Relaxed structures: R-3m YOF(0001) on P63/mmc MoS2(0001)

3 cells of YOF(0001) on 4 of MoS2(0001), with [1-100] along [11-20]; the film is strained by −3.2% and −3.2% in the plane and +3.4% along its normal. The learned potential PET-MAD placed the film on the substrate, for up to three pairs of terminations. DFT then relaxed up to 6 Å on each side of the interface, with the rest of the substrate held and the rest of the film rigid, and the same atoms of each slab alone.

The interface (18 F, 16 Mo, 18 O, 32 S and 18 Y atoms), relaxed in r2SCAN+rVV10:
102
Lattice="6.3495 0 0 -3.1748 5.4989 0 0 0 56" pbc="T T F"
S 1.586 0.918 6.705
S 4.761 0.918 6.705
S -0.001 3.667 6.705
S 3.174 3.667 6.705
Mo -0.002 1.833 8.261
Mo 3.173 1.833 8.261
Mo -1.59 4.583 8.261
Mo 1.585 4.583 8.261
S 1.585 0.918 9.817
S 4.76 0.918 9.817
S -0.002 3.668 9.817
S 3.173 3.668 9.817
S 0 1.833 12.866
S 3.175 1.833 12.866
S -1.587 4.582 12.866
S 1.587 4.582 12.866
Mo 1.587 0.916 14.422
Mo 4.762 0.916 14.422
Mo 0 3.666 14.422
Mo 3.175 3.666 14.422
S 0 1.833 15.978
S 3.175 1.833 15.978
S -1.587 4.582 15.978
S 1.587 4.582 15.978
S 1.587 0.916 19.067
S 4.762 0.916 19.067
S 0 3.666 19.067
S 3.175 3.666 19.067
Mo 0 1.833 20.623
Mo 3.175 1.833 20.623
Mo -1.587 4.582 20.623
Mo 1.587 4.582 20.623
S 1.587 0.916 22.179
S 4.762 0.916 22.179
S 0 3.666 22.179
S 3.175 3.666 22.179
S 0.006 1.825 25.215
S 3.186 1.826 25.216
S -1.576 4.581 25.214
S 1.601 4.573 25.214
Mo 1.597 0.916 26.77
Mo 4.769 0.906 26.77
Mo 0.01 3.659 26.766
Mo 3.19 3.658 26.768
S -0.001 1.825 28.321
S 3.187 1.827 28.331
S -1.573 4.588 28.318
S 1.605 4.564 28.317
F 1.211 1.782 31.144
F -1.983 3.599 31.148
F 1.19 5.466 31.152
Y 3.314 1.783 32.256
Y 0.139 3.615 32.263
Y -3.035 5.449 32.263
O -0.914 1.783 32.873
O 2.254 3.619 32.87
O -0.921 5.445 32.871
O 3.314 1.782 34.557
O 0.14 3.616 34.56
O -3.035 5.448 34.56
Y -0.919 1.782 35.168
Y 2.256 3.615 35.168
Y -0.919 5.449 35.168
F 1.198 1.782 36.264
F -1.977 3.615 36.264
F 1.198 5.449 36.264
F -0.919 1.782 37.636
F 2.256 3.615 37.636
F -0.919 5.448 37.636
Y 1.197 1.783 38.736
Y -1.977 3.616 38.736
Y 1.197 5.449 38.736
O 3.313 1.782 39.338
O 0.138 3.615 39.338
O -3.037 5.448 39.338
O 1.197 1.783 41.062
O -1.977 3.616 41.062
O 1.197 5.449 41.062
Y 3.314 1.783 41.665
Y 0.139 3.616 41.665
Y -3.035 5.449 41.665
F -0.919 1.782 42.764
F 2.256 3.615 42.764
F -0.919 5.448 42.764
F 3.314 1.782 44.125
F 0.139 3.615 44.125
F -3.035 5.448 44.125
Y -0.919 1.783 45.234
Y 2.256 3.616 45.234
Y -0.919 5.449 45.234
O 1.197 1.782 45.841
O -1.977 3.615 45.841
O 1.197 5.448 45.841
O -0.918 1.781 47.536
O 2.257 3.614 47.536
O -0.918 5.447 47.536
Y 1.198 1.781 48.152
Y -1.976 3.614 48.152
Y 1.198 5.447 48.152
F 3.315 1.783 49.28
F 0.14 3.616 49.28
F -3.034 5.449 49.28

The strained slab of R-3m YOF(0001) alone (18 F, 18 O and 18 Y atoms), relaxed in r2SCAN+rVV10:
54
Lattice="6.3495 0 0 -3.1748 5.4989 0 0 0 32" pbc="T T F"
F 1.2 1.779 6.932
F -1.974 3.612 6.93
F 1.2 5.445 6.932
Y 3.317 1.779 8.059
Y 0.142 3.612 8.059
Y -3.033 5.444 8.059
O -0.916 1.778 8.673
O 2.258 3.612 8.673
O -0.916 5.445 8.673
O 3.317 1.779 10.361
O 0.142 3.612 10.361
O -3.033 5.446 10.362
Y -0.916 1.78 10.972
Y 2.259 3.612 10.972
Y -0.916 5.445 10.973
F 1.2 1.78 12.07
F -1.974 3.613 12.071
F 1.2 5.445 12.071
F -0.917 1.78 13.449
F 2.258 3.613 13.449
F -0.917 5.446 13.449
Y 1.199 1.78 14.549
Y -1.975 3.613 14.549
Y 1.199 5.446 14.549
O 3.315 1.78 15.151
O 0.14 3.613 15.151
O -3.034 5.446 15.151
O 1.199 1.78 16.875
O -1.975 3.613 16.875
O 1.199 5.446 16.875
Y 3.316 1.78 17.478
Y 0.141 3.613 17.478
Y -3.033 5.446 17.478
F -0.917 1.78 18.577
F 2.258 3.612 18.577
F -0.917 5.445 18.577
F 3.316 1.78 19.937
F 0.142 3.613 19.937
F -3.033 5.446 19.937
Y -0.916 1.78 21.047
Y 2.258 3.613 21.047
Y -0.916 5.446 21.047
O 1.199 1.78 21.654
O -1.975 3.613 21.654
O 1.199 5.446 21.654
O -0.916 1.779 23.348
O 2.259 3.612 23.348
O -0.916 5.444 23.348
Y 1.2 1.779 23.965
Y -1.974 3.612 23.965
Y 1.2 5.445 23.965
F 3.317 1.78 25.093
F 0.142 3.613 25.093
F -3.032 5.446 25.093
